Relaxed surfaces of Cr2WO6 (P42/mnm)

Miller indices refer to the conventional cell with roughly a = 4.6 Å, c = 8.9 Å. A slab's termination, or an adsorbate's site, needn't be the most stable one. Unless it was free, the lattice is the bulk crystal's, which may come from another functional.

A (001) slab with H2O added as an adsorbate (8 Cr, 2 H, 25 O and 4 W atoms), relaxed in r2SCAN with the first 12 atoms held:
39
Lattice="4.5874 4.5874 0 -4.5874 4.5874 0 0 0 22.0744" pbc="T T F"
O 0.953 3.634 6.184
O -0.961 5.544 6.187
O 3.626 5.543 6.184
O 0.952 8.22 6.187
Cr 2.291 2.295 6.329
Cr 2.289 6.881 6.329
W -0.004 4.587 7.448
W 4.583 4.59 7.448
O 1.366 1.374 7.603
O -1.374 3.216 7.603
O 3.213 3.217 7.605
O 1.366 5.96 7.604
O 0.883 3.705 8.974
O -0.887 5.467 8.976
O 3.697 5.469 8.969
O 0.88 8.294 8.97
Cr 2.291 2.294 9.106
Cr 2.289 6.882 9.117
Cr 0.007 4.583 10.479
Cr 4.577 4.583 10.453
O 1.401 1.403 10.601
O -1.409 3.178 10.596
O 1.408 5.998 10.596
O -1.41 7.76 10.604
O 0.928 3.652 11.979
O -0.918 5.51 12.001
O 3.664 5.504 11.963
O 0.911 8.248 11.956
W -2.293 2.295 12.125
W -2.278 6.838 12.09
Cr -0.011 9.158 13.236
Cr 0.043 4.55 13.325
O 1.329 1.332 13.4
O -1.346 3.241 13.382
O 3.219 3.247 13.43
O 1.342 5.942 13.375
H 1.951 3.631 14.545
H 0.786 2.701 14.794
O 1.017 3.642 14.882

A (001) slab with H2O added as an adsorbate (8 Cr, 2 H, 25 O and 4 W atoms), relaxed in r2SCAN with the first 12 atoms held:
39
Lattice="4.5874 4.5874 0 -4.5874 4.5874 0 0 0 22.0744" pbc="T T F"
O 0.953 3.634 6.184
O -0.961 5.544 6.187
O 3.626 5.543 6.184
O 0.952 8.22 6.187
Cr 2.291 2.295 6.329
Cr 2.289 6.881 6.329
W -0.004 4.587 7.448
W 4.583 4.59 7.448
O 1.366 1.374 7.603
O -1.374 3.216 7.603
O 3.213 3.217 7.605
O 1.366 5.96 7.604
O -0.879 0.888 8.977
O 0.871 3.7 8.975
O -0.884 5.48 8.973
O 0.876 8.289 8.972
Cr 2.286 2.295 9.12
Cr 2.291 6.881 9.123
Cr -0.011 4.591 10.448
Cr 0.008 0.011 10.46
O -1.434 3.189 10.606
O 3.169 3.174 10.619
O -3.13 5.969 10.614
O 1.401 5.972 10.595
O -0.871 0.989 11.948
H 0.139 2.782 11.858
O 0.787 3.505 11.989
O 0.868 8.227 11.994
O -0.833 5.46 12.058
W -2.12 6.767 12.146
W 2.219 6.865 12.158
Cr -0.009 0.054 13.261
O -1.405 3.204 13.386
O 3.228 3.3 13.365
O 1.382 5.82 13.371
O -3.207 5.908 13.358
Cr -0.001 4.507 13.545
O -0.074 4.562 15.342
H 0.565 5.158 15.751

A (001) slab with H2O added as an adsorbate (8 Cr, 2 H, 25 O and 4 W atoms), relaxed in r2SCAN with the first 12 atoms held:
39
Lattice="4.5874 4.5874 0 -4.5874 4.5874 0 0 0 22.0744" pbc="T T F"
O 0.953 3.634 6.184
O -0.961 5.544 6.187
O 3.626 5.543 6.184
O 0.952 8.22 6.187
Cr 2.291 2.295 6.329
Cr 2.289 6.881 6.329
W -0.004 4.587 7.448
W 4.583 4.59 7.448
O 1.366 1.374 7.603
O -1.374 3.216 7.603
O 3.213 3.217 7.605
O 1.366 5.96 7.604
O 0.882 3.702 8.974
O -0.885 5.468 8.976
O 3.699 5.472 8.969
O 0.879 8.294 8.97
Cr 2.291 2.294 9.105
Cr 2.289 6.883 9.117
Cr 0.005 4.579 10.478
Cr 4.581 4.589 10.451
O -1.411 3.177 10.595
O -3.181 5.992 10.601
O 1.406 5.996 10.594
O -1.407 7.764 10.6
O 0.931 3.655 11.98
O -0.923 5.506 11.998
O 3.664 5.505 11.96
O 0.916 8.255 11.955
W -2.266 6.847 12.087
W 2.291 6.881 12.124
Cr -0.002 9.168 13.231
Cr 0.039 4.545 13.325
O 1.328 1.353 13.41
O -1.352 3.243 13.376
O 3.232 3.253 13.413
O 1.34 5.937 13.376
H 0.868 2.649 14.625
H 1.931 3.71 14.63
O 0.984 3.595 14.869

A (001) slab with NH3 added as an adsorbate (8 Cr, 3 H, 1 N, 24 O and 4 W atoms), relaxed in r2SCAN with the first 12 atoms held:
40
Lattice="4.5874 4.5874 0 -4.5874 4.5874 0 0 0 22.0744" pbc="T T F"
O 0.953 3.634 6.184
O -0.961 5.544 6.187
O 3.626 5.543 6.184
O 0.952 8.22 6.187
Cr 2.291 2.295 6.329
Cr 2.289 6.881 6.329
W -0.004 4.587 7.448
W 4.583 4.59 7.448
O 1.366 1.374 7.603
O -1.374 3.216 7.603
O 3.213 3.217 7.605
O 1.366 5.96 7.604
O 0.874 3.71 8.978
O -0.892 5.476 8.972
O 3.701 5.47 8.971
O 0.881 8.289 8.967
Cr 2.29 2.296 9.109
Cr 2.289 6.883 9.116
Cr -0.005 9.166 10.448
Cr -0.014 4.602 10.477
O -1.42 3.188 10.597
O 3.176 3.178 10.6
O -3.182 5.99 10.6
O 1.399 6.004 10.595
O 3.658 5.509 11.935
O 0.914 3.67 11.971
O -0.936 5.525 12
O 0.912 8.251 11.972
W 2.25 2.315 12.098
W 2.289 6.885 12.12
Cr 4.562 4.601 13.218
Cr -0.026 4.613 13.32
O 1.321 1.35 13.396
O -1.335 3.223 13.381
O 3.225 3.258 13.419
O 1.373 5.912 13.383
H -1.049 6.494 14.67
N -0.857 5.543 15.019
H -1.744 5.13 15.276
H -0.25 5.603 15.826

A (001) slab (8 Cr, 24 O and 4 W atoms), relaxed in r2SCAN with the first 12 atoms held:
36
Lattice="4.5874 4.5874 0 -4.5874 4.5874 0 0 0 22.0744" pbc="T T F"
O 0.953 3.634 6.184
O -0.961 5.544 6.187
O 3.626 5.543 6.184
O 0.952 8.22 6.187
Cr 2.291 2.295 6.329
Cr 2.289 6.881 6.329
W -0.004 4.587 7.448
W 4.583 4.59 7.448
O 1.366 1.374 7.603
O -1.374 3.216 7.603
O 3.213 3.217 7.605
O 1.366 5.96 7.604
O 0.879 3.706 8.973
O -0.888 5.471 8.973
O 3.7 5.471 8.973
O 0.879 8.293 8.973
Cr 2.291 2.295 9.117
Cr 2.289 6.882 9.117
Cr -0.004 4.589 10.458
Cr 4.583 4.587 10.458
O 1.406 1.411 10.601
O -1.415 3.178 10.601
O 3.173 3.178 10.601
O 1.406 5.999 10.601
O 0.919 3.668 11.971
O -0.926 5.51 11.972
O 3.66 5.509 11.971
O 0.917 8.254 11.972
W 2.288 2.293 12.127
W 2.29 6.882 12.126
Cr -0.002 4.588 13.246
Cr 4.58 4.586 13.246
O 1.331 1.34 13.385
O -1.34 3.249 13.386
O 3.243 3.249 13.389
O 1.335 5.928 13.389
